Relaxed structures: amorphous Sn52Si28W20 oxide

A learned potential made each cell by melting and quenching, and DFT then relaxed it at 0 K.

A cell of the glass, with its volume free (O68Si9Sn16W6), relaxed in r2SCAN+rVV10:
99
Lattice="10.8468 0 0 0 10.8468 0 0 0 10.8468" pbc="T T T"
O 8.963 3.24 0.007
O 0.997 5.503 0.026
Sn 0.873 10.725 0.521
O 2.971 8.265 0.602
O 9.627 0.876 0.747
O 4.232 5.774 0.753
Si 3.841 4.214 0.884
Sn 6.39 9.458 0.871
O 7.256 5.979 1.241
O 3.41 1.341 1.335
O 8.105 8.615 1.65
W 9.173 2.466 1.681
O 9.875 5.879 1.727
O 5.167 3.572 1.758
O 2.587 4.024 1.912
O 6.403 0.441 2.007
O 10.743 3.132 1.997
Sn 0.86 5.034 1.977
Sn 3.742 7.242 2.057
O 1.414 10.291 2.325
O 5.297 8.66 2.383
O 7.933 3.548 2.472
W 8.83 7.154 2.463
O 1.709 6.765 2.577
Sn 4.731 1.708 2.682
Sn 6.504 4.922 2.758
O 8.745 1.174 3.08
Si 7.272 0.642 3.434
O 5.015 6.236 3.362
O 10.132 7.982 3.401
O 3.809 0.014 3.631
Si 2.114 0.116 3.642
O 7.835 6.345 3.698
O 1.623 1.644 3.931
O 0.788 4.331 3.917
O 3.299 8.106 3.889
O 6.31 1.867 4.001
Sn 1.251 8.024 4.14
O 3.928 2.751 4.193
Sn 4.995 9.207 4.317
O 6.904 10.18 4.309
W 2.197 3.405 4.574
O 3.102 5.061 4.574
O 5.81 4.496 4.736
O 1.543 9.932 4.779
Si 4.583 5.621 4.867
O 9.346 10.359 5.293
O 6.248 8.153 5.543
O 0.661 7.068 5.724
Sn 5.933 2.75 5.885
O 3.269 1.107 5.992
O 7.797 3.281 5.997
O 9.742 5.051 5.951
O 10.26 2.439 6.239
O 4.405 6.454 6.195
O 3.936 9.293 6.188
Sn 7.916 9.272 6.205
O 2.023 3.418 6.328
O 8.931 7.584 6.428
Si 10.145 6.543 6.457
Si 9.215 3.656 6.603
Sn 10.276 0.533 6.711
O 6.263 0.968 6.661
W 2.978 10.645 7.03
O 4.785 3.616 7.233
O 1.169 10.49 7.289
Sn 5.176 7.849 7.378
O 6.526 9.366 7.753
O 8.924 10.367 7.82
O 10.62 6.224 8.012
Sn 3.096 3.775 8.157
O 9.047 3.905 8.226
O 4.206 0.045 8.328
O 2.763 5.736 8.416
O 6.182 6.484 8.422
Sn 6.302 0.417 8.573
O 2.46 1.781 8.558
O 10.587 1.339 8.737
O 3.844 8.361 8.789
O 1.073 3.794 8.873
O 7.934 1.734 9.062
W 1.159 6.166 9.197
Si 0.976 2.238 9.266
Si 8.137 3.321 9.424
O 1.397 7.835 9.413
Sn 9.172 0.082 9.735
O 5.504 1.746 9.793
O 6.958 4.369 9.816
O 8.539 6.863 9.848
W 6.951 6.299 10.088
O 2.433 10.367 10.103
Sn 3.696 1.235 10.244
Si 3.54 9.081 10.198
O 7.346 10.314 10.182
O 3.601 3.51 10.27
O 10.483 9.603 10.391
O 6 7.758 10.703
O 4.755 10.088 10.715
O 1.24 1.783 10.804

A cell of the glass, with its volume free (O69Si8Sn16W7), relaxed in r2SCAN+rVV10:
100
Lattice="11.0853 0 0 0 11.0853 0 0 0 11.0853" pbc="T T T"
O 2.201 8.324 0.019
O 0.675 4.081 0.084
O 8.036 10.9 0.181
Sn 6.089 0.287 0.477
O 5.948 2.275 0.502
Sn 10.694 5.68 0.515
O 4.435 10.172 0.515
O 3.172 3.235 0.638
O 10.316 7.738 0.6
W 2.819 6.784 0.907
Sn 8.906 9.175 1.009
O 10.286 1.646 1.139
O 6.486 5.335 1.089
Sn 4.938 3.929 1.304
O 7.624 7.758 1.403
O 1.272 6.253 1.606
O 1.368 10.653 1.561
O 4.027 5.778 1.835
O 9.795 5.836 2.348
O 3.239 8.153 2.275
O 6.661 10.608 2.269
Sn 3.098 10.215 2.425
Sn 10.982 0.437 2.55
O 3.962 0.883 2.622
Sn 7.682 6.073 2.559
O 9.405 10.209 2.643
O 4.708 3.317 3.142
O 7.605 4.22 3.225
O 2.04 2.503 3.47
O 6.034 6.889 3.467
Si 3.64 2.171 3.588
O 4.642 9.479 3.639
O 8.749 1.35 3.682
W 4.479 7.68 3.824
W 7.578 10.983 3.768
Si 10.261 5.765 3.928
O 1.863 9.79 4.112
O 10.38 4.122 4.205
O 3.085 6.57 4.313
O 0.253 0.811 4.442
O 0.53 6.385 4.443
O 8.908 6.526 4.516
O 6.367 0.829 4.622
Sn 8.572 3.182 4.57
O 7.771 9.499 4.757
O 10.414 8.893 5.049
Sn 0.848 2.681 5.07
O 3.925 1.938 5.188
O 1.977 4.303 5.464
O 4.772 7.912 5.609
W 0.927 9.622 5.64
W 1.917 6.075 5.81
O 9.989 2.563 6.017
O 7.304 3.193 6.006
Sn 8.766 8.133 6.001
Sn 5.607 2.25 6.143
O 1.465 7.992 6.205
O 5.458 4.936 6.276
O 7.091 7.114 6.484
O 2.398 10.306 6.749
W 5.394 6.564 6.825
O 10.846 10.626 6.77
O 3.363 6.29 6.851
O 1.205 2.035 7.016
O 6.757 0.846 7.155
O 0.729 5.655 7.208
O 5.459 9.672 7.291
Sn 10.187 1.226 7.431
O 9.825 7.336 7.462
O 8.168 9.49 7.516
O 4.787 2.727 7.864
Si 10.6 6.131 8.142
W 6.733 10.411 8.136
Si 2.481 10.241 8.365
O 9.733 4.796 8.469
Si 1.669 1.972 8.582
O 5.248 6.764 8.604
O 8.815 0.746 8.785
O 1.069 9.568 8.777
O 2.605 0.696 8.912
O 3.654 9.397 9.106
O 0.133 1.632 9.207
O 2.247 3.315 9.217
O 7.745 3.3 9.315
O 7.678 6.063 9.421
Sn 5.874 2.714 9.466
O 5.972 0.678 9.57
Si 8.532 4.683 9.568
O 0.11 6.64 9.61
O 6.211 9.329 9.851
O 5.114 4.407 10.282
Sn 0.44 8.564 10.278
Si 4.655 9.1 10.322
Sn 6.002 6.214 10.394
Sn 9.723 0.876 10.531
O 2.707 5.593 10.56
Si 2.209 3.999 10.695
O 10.306 10.058 10.812
O 4.645 7.592 11.012
O 9.099 4.69 11.081

A cell of the glass, with its volume free (O70Si9Sn17W6), relaxed in r2SCAN+rVV10:
102
Lattice="11.3042 0 0 0 11.3042 0 0 0 11.3042" pbc="T T T"
O 6.684 7.031 0.105
O 4.508 2.155 0.185
Si 8.177 2.89 0.156
O 2.366 9.314 0.2
Sn 1.26 10.989 0.31
O 0.959 4.265 0.542
W 10.465 5.046 0.544
O 6.962 3.831 0.655
O 9.364 6.478 0.706
O 11.288 8.717 0.687
O 6.218 0.048 0.752
O 4.348 5.135 0.891
O 8.68 1.758 1.166
Sn 8.077 11.194 1.205
O 5.111 8.724 1.492
Sn 2.209 5.66 1.601
W 6.531 7.651 1.693
O 3.232 11.209 1.786
O 0.219 0.077 1.904
Sn 4.891 0.973 1.865
O 0.23 6.209 1.869
Sn 10.213 7.786 2.032
O 8.177 8.593 1.958
O 9.721 4.263 2.09
Sn 3.244 9.2 2.089
O 5.479 2.683 2.666
O 6.185 6.176 2.666
O 2.802 7.289 2.658
Sn 4.909 4.554 2.791
O 2.94 4.505 3.021
Si 0.293 10.504 3.249
O 8.267 11.144 3.178
O 1.507 9.442 3.272
O 10.302 9.487 3.259
O 5.614 0.211 3.585
O 10.586 2.446 3.603
Si 9.545 3.692 3.593
O 8.049 3.125 3.916
O 9.351 7.257 3.891
O 6.574 8.731 3.975
O 3.869 9.126 4.079
Sn 8.449 9.237 4.115
Sn 7.274 1.319 4.311
O 0.267 0.152 4.543
O 10.032 4.859 4.61
O 0.539 6.932 4.604
O 5.299 4.865 4.749
Sn 2.26 7.935 4.715
Si 10.741 1.506 4.889
Si 10.36 6.412 4.965
Sn 5.38 10.031 4.999
O 5.67 2.254 5.228
O 9.224 1.016 5.314
O 7.009 11.124 5.697
O 3.24 6.642 5.847
O 0.091 2.355 6.055
W 5.42 3.758 6.142
O 8.843 9.409 6.051
O 2.146 9.175 6.239
O 4.239 11.143 6.342
O 9.951 6.68 6.501
O 5.622 8.773 6.612
O 6.989 4.239 6.825
O 2.508 2.166 6.875
O 3.942 4.442 7.017
Sn 8.705 11.294 7.001
Si 3.356 5.963 7.278
O 11.063 9.53 7.268
W 3.682 1.054 7.524
O 7.582 1.636 7.471
Si 1.338 9.618 7.547
O 5.024 2.251 7.605
Sn 9.55 8.237 7.609
Sn 0.497 1.641 7.819
O 1.736 11.25 7.789
O 10.064 0.874 8.148
O 7.678 7.457 8.103
W 5.929 7.948 8.142
O 2.034 5.803 8.174
O 4.595 6.645 8.182
O 9.166 3.87 8.344
W 7.632 3.15 8.432
O 8.758 10.023 8.618
O 1.781 8.713 8.837
O 0.8 3.017 9.137
O 6.253 4.269 9.222
O 3.607 0.892 9.39
O 5.665 9.099 9.375
O 10.299 8.373 9.569
Sn 1.544 4.722 9.757
Si 9.868 9.975 9.892
O 3.302 3.597 10
O 7.68 2.198 10.058
O 11.266 10.797 10.111
O 11.186 5.891 10.214
Sn 0.952 7.898 10.425
Si 3.193 2.011 10.506
Sn 5.285 4.029 10.887
O 9.462 3.789 10.951
O 2.281 6.417 10.965
O 1.873 1.507 11.224
O 8.954 10.141 11.196

A cell of the glass, with its volume free (O68Si9Sn16W6), relaxed in r2SCAN+rVV10:
99
Lattice="11.571 0 0 0 11.571 0 0 0 11.571" pbc="T T T"
O 1.819 10.834 0.011
O 8.886 1.56 0.231
O 1.695 4.569 0.348
O 1.51 7.34 0.441
W 3.457 7.931 0.662
O 3.99 6.327 0.77
O 10.701 5.946 0.876
O 2.437 1.792 1.014
O 5.075 8.825 0.974
O 6.802 10.808 1.102
Sn 0.871 2.871 1.265
O 6.914 2.187 1.574
Sn 10.638 8.868 1.62
O 4.077 11.168 1.561
O 8.91 4.152 1.671
Si 5.454 10.236 1.732
W 8.65 2.368 1.928
O 9.048 7.775 1.997
O 10.77 2.045 2.195
O 2.699 8.683 2.19
O 10.453 10.604 2.363
Sn 9.271 5.91 2.569
O 1.498 3.725 2.905
O 8.716 0.813 3.014
O 0.208 7.935 2.952
O 5.273 10.013 3.348
Sn 3.067 10.294 3.336
Sn 10.988 0.489 3.512
O 2.511 6.178 3.523
O 10.658 5.345 3.812
O 7.73 5.639 3.832
O 1.333 11.191 3.753
O 8.138 3.01 3.948
O 5.617 3.863 3.983
W 1.543 7.452 4.122
Si 1.643 3.145 4.374
Si 7.122 4.265 4.404
O 0.668 1.825 4.535
O 2.609 8.781 4.696
O 3.025 2.354 4.818
Sn 8.006 1.11 4.895
O 5.922 1.151 4.875
O 3.629 11.251 5.027
O 10.001 0.648 5.255
Sn 5.546 10.67 5.384
Sn 4.848 2.788 5.462
O 1.21 4.168 5.535
O 7.578 10.759 5.505
Sn 10.893 4.732 5.626
O 0.722 6.851 5.625
Sn 1.842 0.498 5.718
O 5.461 8.734 5.836
O 7.059 4.112 6.063
O 9.873 3.148 6.233
O 4.314 4.549 6.383
O 0.985 10.484 6.499
O 8.124 1.44 6.896
O 0.344 1.469 7.003
W 10.165 1.579 7.223
O 2.861 1.118 7.346
O 10.685 5.557 7.363
O 5.711 11.174 7.415
O 5.44 2.509 7.499
Sn 6.348 8.159 7.453
O 6.69 6.234 7.609
Si 3.422 4.828 7.733
Sn 0.718 6.592 7.731
Sn 7.85 11.062 7.653
W 6.258 4.45 7.793
O 2.645 6.229 7.751
Si 1.204 9.761 7.912
O 9.815 11.426 7.85
O 0.319 8.428 8.033
O 7.933 9.132 8
O 2.368 3.654 8.085
O 2.811 9.428 8.054
Si 2.312 2.103 8.529
O 4.69 4.816 8.803
Sn 5.192 0.929 8.859
O 10.14 2.258 8.973
O 7.325 3.868 8.983
O 5.172 8.481 8.955
O 0.776 10.615 9.213
Si 3.866 9.335 9.262
O 7.143 0.395 9.458
O 1.054 1.889 9.48
O 3.485 1.783 9.628
O 0.444 6.014 9.707
O 4.2 10.84 9.853
Si 11.174 1.926 10.197
O 3.195 8.493 10.5
Si 0.415 10.685 10.786
O 11.07 0.468 10.912
O 5.278 1.302 11.032
O 11.197 3.124 11.284
Sn 3.349 0.555 11.4
O 11.161 9.383 11.366
Sn 7.097 0.781 11.471
W 0.622 5.896 11.472
